Relaxed surfaces of HgZn3Si4As8 (P2221)

Miller indices refer to the conventional cell with roughly a = 11.4 Å, b = 11.0 Å, c = 5.7 Å. A slab's termination, or an adsorbate's site, needn't be the most stable one. Unless it was free, the lattice is the bulk crystal's, which may come from another functional.

A (110) slab (32 As, 4 Hg, 16 Si and 12 Zn atoms), relaxed in r2SCAN:
64
Lattice="5.6749 0 0 0 15.7925 0 0 0 28.0685" pbc="T T F"
As 5.638 15.188 6.775
As 5.291 11.24 6.87
As 0.111 3.156 6.972
As 5.5 6.842 7.095
Hg 1.072 9.208 7.449
Si 1.088 1.138 7.618
Zn 1.001 13.109 7.574
Si 1.129 5.066 7.776
Si 4.367 11.039 8.993
Zn 4.405 14.932 8.969
As 2.885 1.134 9.105
Zn 4.319 3.116 9.053
Si 4.32 7.095 9.13
As 2.922 12.932 9.137
As 2.942 5.139 9.175
As 3.034 9.058 9.162
As 0.254 14.912 10.939
As 0.047 11.032 10.976
Si 1.523 1.123 11.064
As 0.06 3.011 11.089
As 5.667 7.03 11.089
Zn 1.486 9.019 11.088
Si 1.512 12.902 11.054
Zn 1.435 5.042 11.16
Hg 4.282 14.808 12.921
As 2.888 1.2 12.962
Si 4.315 3.058 13.004
Si 4.321 6.964 13.048
Zn 4.354 10.857 13.008
As 2.974 5.009 13.062
As 2.9 8.863 13.107
As 2.749 12.727 13.065
As 5.587 3.066 15.004
As 0.062 6.929 14.961
Si 1.484 8.829 15.021
As 0.136 10.783 15.007
Hg 1.444 0.985 15.148
Zn 1.516 4.936 15.06
Si 1.478 12.734 15.065
As 0.05 14.592 15.107
Zn 4.272 10.751 16.909
Si 4.349 2.89 17.014
Zn 4.323 6.774 16.981
As 2.829 8.762 16.979
As 2.897 12.782 16.979
Si 4.361 14.669 17.005
As 3.092 0.881 17.13
As 2.884 4.76 17.093
As 0.084 2.86 18.931
As 0.196 6.734 18.906
Si 1.483 8.697 18.939
As 0.104 10.653 18.894
Zn 1.482 12.676 19.016
As 0.048 14.658 18.964
Zn 1.568 0.86 19.1
Si 1.529 4.753 19.075
Si 3.966 10.726 20.293
Zn 3.838 2.683 20.494
Si 3.925 14.655 20.451
Hg 3.909 6.584 20.619
As 2.663 8.95 20.974
As 2.948 12.637 21.096
As 2.453 4.553 21.198
As 2.801 0.604 21.294

A (110) slab (32 As, 4 Hg, 16 Si and 12 Zn atoms), relaxed in r2SCAN:
64
Lattice="5.6749 0 0 0 15.7925 0 0 0 28.1974" pbc="T T F"
As 0.319 14.894 6.783
As 5.525 11.064 6.86
As 5.39 7.01 7.003
As 5.599 2.943 7.173
Zn 0.967 8.997 7.635
Zn 1.055 5.113 7.655
Si 0.998 12.822 7.68
Si 1.172 1.065 7.763
Hg 4.371 14.652 8.89
As 3.03 1.108 9.054
Si 4.29 3.11 9.136
Si 4.358 6.952 9.073
Zn 4.414 10.778 9.08
As 2.946 5.027 9.172
As 2.89 8.839 9.198
As 2.732 12.67 9.233
As 5.585 3.062 11.122
As 0.034 6.949 11.072
Si 1.496 8.825 11.137
As 0.14 10.775 11.142
Hg 1.43 0.945 11.189
Zn 1.491 4.969 11.164
As 0.029 14.551 11.229
Si 1.497 12.715 11.255
Si 4.322 2.874 13.116
Zn 4.317 6.801 13.079
As 2.842 8.776 13.098
Zn 4.319 10.734 13.077
As 2.917 12.75 13.138
As 3.061 0.865 13.212
As 2.901 4.77 13.184
Si 4.334 14.652 13.151
As 0.064 2.85 15.013
As 0.223 6.755 14.985
Si 1.497 8.761 15.047
Zn 1.479 0.819 15.118
Si 1.485 4.746 15.081
As 0.08 10.663 15.06
Zn 1.481 12.679 15.121
As 0.005 14.637 15.1
Si 4.335 10.698 16.942
Zn 4.329 2.652 17.033
Hg 4.268 6.675 17.009
As 2.866 8.862 16.969
As 2.871 0.671 17.125
As 2.747 4.559 17.075
As 2.977 12.638 17.055
Si 4.333 14.588 17.06
As 0.109 2.593 19.025
As 5.569 10.743 18.965
As 0.052 14.574 18.999
Si 1.52 0.668 19.125
Si 1.453 4.51 19.062
As 0.192 6.512 19.144
Zn 1.577 12.635 19.117
Hg 1.533 8.761 19.307
Si 4.01 6.555 20.435
Zn 3.892 2.507 20.543
Si 3.836 10.591 20.517
Zn 3.804 14.416 20.562
As 2.762 4.678 21.024
As 2.552 0.611 21.195
As 2.688 12.349 21.337
As 3.157 8.519 21.414

A (201) slab (48 As, 6 Hg, 24 Si and 18 Zn atoms), relaxed in r2SCAN with the first 32 atoms held:
96
Lattice="10.9703 0 0 0 16.0584 0 0 0 24.5272" pbc="T T F"
As 0 12.886 11.085
As 5.485 0.934 11.177
As 0 4.996 11.224
Zn 1.383 7.026 11.247
Si 6.844 7.026 11.247
As 5.485 8.973 11.187
Si 1.383 10.991 11.182
Zn 6.827 11.041 11.225
Hg 1.436 15.056 11.247
Si 6.842 15.056 11.247
Zn 6.827 3.012 11.269
Si 1.383 3.062 11.312
As 5.485 5.08 11.307
As 0 9.057 11.27
As 5.485 13.119 11.317
As 0 1.167 11.409
As 2.818 11.09 13.066
As 2.765 3.081 13.231
As 8.205 7.051 13.187
Si 9.587 8.97 13.204
As 8.152 15.246 13.208
Zn 4.143 1.028 13.255
Si 9.587 1.072 13.304
As 8.205 2.991 13.321
Si 4.126 5.021 13.254
Zn 9.587 5.021 13.254
As 2.765 6.961 13.277
Zn 4.143 9.014 13.254
As 8.152 10.855 13.301
Si 4.128 13.05 13.254
Hg 9.534 13.05 13.254
As 2.818 15.011 13.443
As 10.957 0.811 6.514
As 5.324 4.976 6.896
As 10.846 9.028 6.865
As 5.353 12.952 6.874
As 5.354 1.168 7.238
As 10.68 5.31 7.212
As 5.313 9.136 7.222
As 10.799 13.161 7.204
Hg 0.989 3 7.469
Zn 6.446 6.962 7.712
Zn 0.99 11.01 7.669
Si 6.417 11.16 7.738
Zn 6.417 14.984 7.696
Si 0.979 15.174 7.662
Si 6.424 3.21 7.766
Si 0.923 7.252 7.767
Hg 9.843 0.908 8.97
As 2.868 15.068 9.01
Zn 9.704 8.966 9.121
Zn 4.252 12.965 9.149
Si 4.12 1.023 9.227
As 8.241 3.077 9.2
Zn 4.213 4.966 9.162
As 2.767 7.033 9.175
Si 4.107 9.001 9.236
As 8.246 10.998 9.168
Si 9.557 12.967 9.193
Si 9.577 5.043 9.279
As 2.785 10.972 9.293
As 8.206 14.906 9.332
As 2.777 2.968 9.404
As 8.236 6.988 9.35
As 0.007 8.899 15.103
As 5.51 12.98 15.145
As 0.037 0.964 15.202
As 5.481 4.979 15.179
Si 1.365 6.983 15.212
As 5.508 1.045 15.333
Si 6.827 3.021 15.261
As 0.045 5.001 15.303
Zn 6.939 6.959 15.346
As 5.501 9.037 15.329
Si 6.82 11.011 15.264
Si 1.384 15.064 15.343
Zn 1.492 2.96 15.375
Zn 6.913 15.026 15.373
Hg 1.704 10.913 15.501
As 0.097 13.08 15.473
Si 9.179 5.099 16.736
Zn 9.2 0.947 16.799
Si 3.693 1.194 16.775
Zn 3.679 4.991 16.809
Si 3.687 9.199 16.789
Si 9.154 13.269 16.756
Zn 3.811 13.007 16.89
Hg 9.11 8.96 16.958
As 8.069 3.099 17.251
As 2.523 7.178 17.251
As 7.959 11.309 17.305
As 2.634 15.209 17.332
As 2.604 2.974 17.638
As 8.063 15.048 17.602
As 7.98 6.762 17.669
As 2.869 10.997 17.924

A (021) slab (48 As, 6 Hg, 24 Si and 18 Zn atoms), relaxed in r2SCAN with the first 32 atoms held:
96
Lattice="11.3603 0 0 0 15.785 0 0 0 24.2307" pbc="T T F"
As 1.52 3.879 11.014
As 7.069 3.916 11.123
As 1.65 0 11.184
As 7.133 0 11.184
Si 2.922 1.974 11.167
Si 8.438 1.989 11.182
Zn 8.504 5.929 11.152
Zn 2.856 5.951 11.173
As 1.321 7.892 11.184
As 7.015 7.892 11.184
Zn 2.856 9.834 11.194
Zn 8.504 9.856 11.215
As 7.069 11.869 11.244
Si 2.922 13.811 11.2
Si 8.438 13.796 11.185
As 1.52 11.906 11.353
Zn 5.68 4.021 13.147
Hg 0 4.058 13.109
Si 0 7.969 13.145
Si 5.68 7.968 13.147
As 9.84 13.707 13.094
As 4.291 13.818 13.127
Hg 0 0.022 13.202
Zn 5.68 0.059 13.164
As 4.227 2.04 13.155
As 9.71 2.04 13.155
As 4.291 6.048 13.184
As 9.84 6.158 13.217
As 4.345 9.933 13.155
As 10.04 9.933 13.155
Si 0 11.896 13.166
Si 5.68 11.897 13.164
As 1.544 15.532 6.642
As 1.607 11.729 6.851
As 6.912 15.538 6.893
As 1.1 3.832 7.022
As 6.759 3.87 7.048
As 7.066 11.704 7.074
As 1.26 7.935 7.226
As 6.933 7.903 7.227
Zn 2.426 1.873 7.605
Zn 7.97 1.857 7.648
Si 2.513 13.751 7.633
Zn 2.41 5.759 7.701
Zn 8.113 5.755 7.723
Si 7.993 13.756 7.735
Si 2.509 9.807 7.807
Si 8.132 9.783 7.851
Hg 0.215 0.109 8.934
Si 0.065 3.894 9.093
Si 5.73 3.909 9.12
Hg 0.11 11.863 9.124
Zn 5.753 15.763 9.116
As 4.306 1.977 9.221
As 9.86 2.073 9.236
As 10.037 5.833 9.218
As 4.329 5.857 9.202
Si 5.661 7.794 9.221
Si 11.343 7.778 9.216
As 9.959 9.718 9.217
As 4.315 9.771 9.219
Zn 5.677 11.798 9.199
As 4.222 13.771 9.236
As 9.762 13.855 9.227
As 1.476 7.935 15.043
As 7.17 0.141 15.122
Si 8.45 2.155 15.139
As 7.146 4.112 15.112
As 7.077 8.004 15.083
As 1.351 11.918 15.113
As 7.026 11.921 15.102
Si 2.941 2.16 15.152
As 1.644 4.101 15.174
Si 2.982 6.066 15.201
Si 8.495 6.088 15.219
Zn 2.917 9.932 15.193
Zn 8.589 9.966 15.185
Zn 2.881 13.842 15.168
Zn 8.507 13.87 15.184
As 1.642 0.171 15.295
Si 11.003 0.151 16.371
Si 5.358 0.107 16.5
Si 5.228 11.944 16.59
Si 10.895 12.023 16.578
Zn 5.293 4.217 16.66
Zn 5.197 8.124 16.668
Hg 10.984 4.288 16.771
Hg 10.842 8.162 16.766
As 9.738 1.927 17.092
As 4.205 2.012 17.146
As 9.983 14.042 17.22
As 3.969 6.136 17.292
As 4.301 13.969 17.287
As 9.339 6.139 17.397
As 4.087 10.193 17.407
As 9.639 10.392 17.442

A (210) slab (48 As, 6 Hg, 24 Si and 18 Zn atoms), relaxed in r2SCAN:
96
Lattice="5.6749 0 0 0 24.7071 0 0 0 29.1966" pbc="T T F"
As 3.206 2.661 7.416
As 0.627 21.544 7.392
Hg 0.447 7.332 8.085
As 0.036 17.104 8.053
Zn 1.221 19.237 8.106
Zn 3.805 0.45 8.216
As 2.714 10.313 8.173
Si 1.796 15.377 8.196
As 5.167 4.106 8.323
Zn 4.359 11.992 8.396
As 2.644 22.914 8.523
Si 1.416 2.676 9.082
Si 4.183 8.652 9.074
Si 4.544 21.415 9.069
As 0.518 13.193 9.164
As 3.178 19.502 9.507
As 2.76 6.834 9.582
As 0.122 0.733 9.665
Si 4.455 17.576 9.987
Si 1.434 11.175 10.069
Si 4.054 4.948 10.288
As 2.913 15.8 10.311
Si 1.418 23.629 10.457
As 5.606 9.444 10.8
As 2.631 3.248 11.029
Hg 4.315 13.72 10.994
As 0.004 21.885 11.063
Zn 1.582 19.984 11.422
Zn 4.26 1.432 11.537
Zn 1.335 7.525 11.491
As 2.705 11.791 11.976
As 5.655 18.174 11.953
As 5.479 5.67 12.084
As 2.835 24.27 12.233
Hg 1.518 16.118 12.463
Zn 4.165 9.982 12.707
Zn 1.268 3.864 12.919
Zn 4.263 22.394 12.971
As 5.628 14.174 13.285
As 2.757 8.082 13.419
As 5.62 1.925 13.539
As 2.886 20.45 13.459
Si 1.368 12.403 13.853
Si 4.355 18.637 13.89
Si 4.168 6.268 13.98
Si 1.449 0.142 14.085
As 0.037 10.542 14.518
As 3.064 16.739 14.497
As 2.874 4.423 14.678
As 0.226 22.933 14.699
Si 4.286 14.824 15.112
Si 1.331 8.697 15.217
Si 4.206 2.562 15.343
Si 1.518 21.035 15.307
As 2.782 13.041 15.658
As 0.049 19.222 15.738
As 5.595 6.883 15.778
As 2.79 0.791 15.912
Zn 1.425 17.279 16.226
Zn 4.106 11.101 16.278
Zn 1.328 4.983 16.49
Hg 4.355 23.554 16.734
As 5.672 15.403 16.963
As 2.642 9.296 17.112
As 5.543 3.175 17.221
As 2.818 21.498 17.244
Zn 4.173 7.44 17.706
Zn 1.423 13.533 17.66
Zn 4.419 19.688 17.775
As 2.842 17.787 18.134
Hg 1.478 1.246 18.203
As 5.469 11.717 18.168
As 2.769 5.522 18.396
Si 4.256 16.044 18.74
Si 1.217 10.017 18.908
As 0.075 23.872 18.886
Si 4.271 3.79 19.127
Si 1.618 22.097 19.209
As 2.96 14.232 19.531
As 5.598 8.131 19.614
As 0.341 20.17 19.69
As 3.355 1.772 20.032
Si 1.346 6.313 20.122
Si 4.253 12.289 20.115
Si 1.706 18.258 20.127
As 5.481 16.759 20.673
Zn 1.522 2.973 20.801
As 2.33 10.859 20.874
As 5.551 4.652 21.024
Zn 0.968 14.516 20.981
Si 4.634 24.295 21.001
Hg 3.284 7.633 21.112
Zn 4.058 20.435 21.091
As 2.873 22.569 21.143
As 0.369 12.304 21.781
As 3.464 18.129 21.804
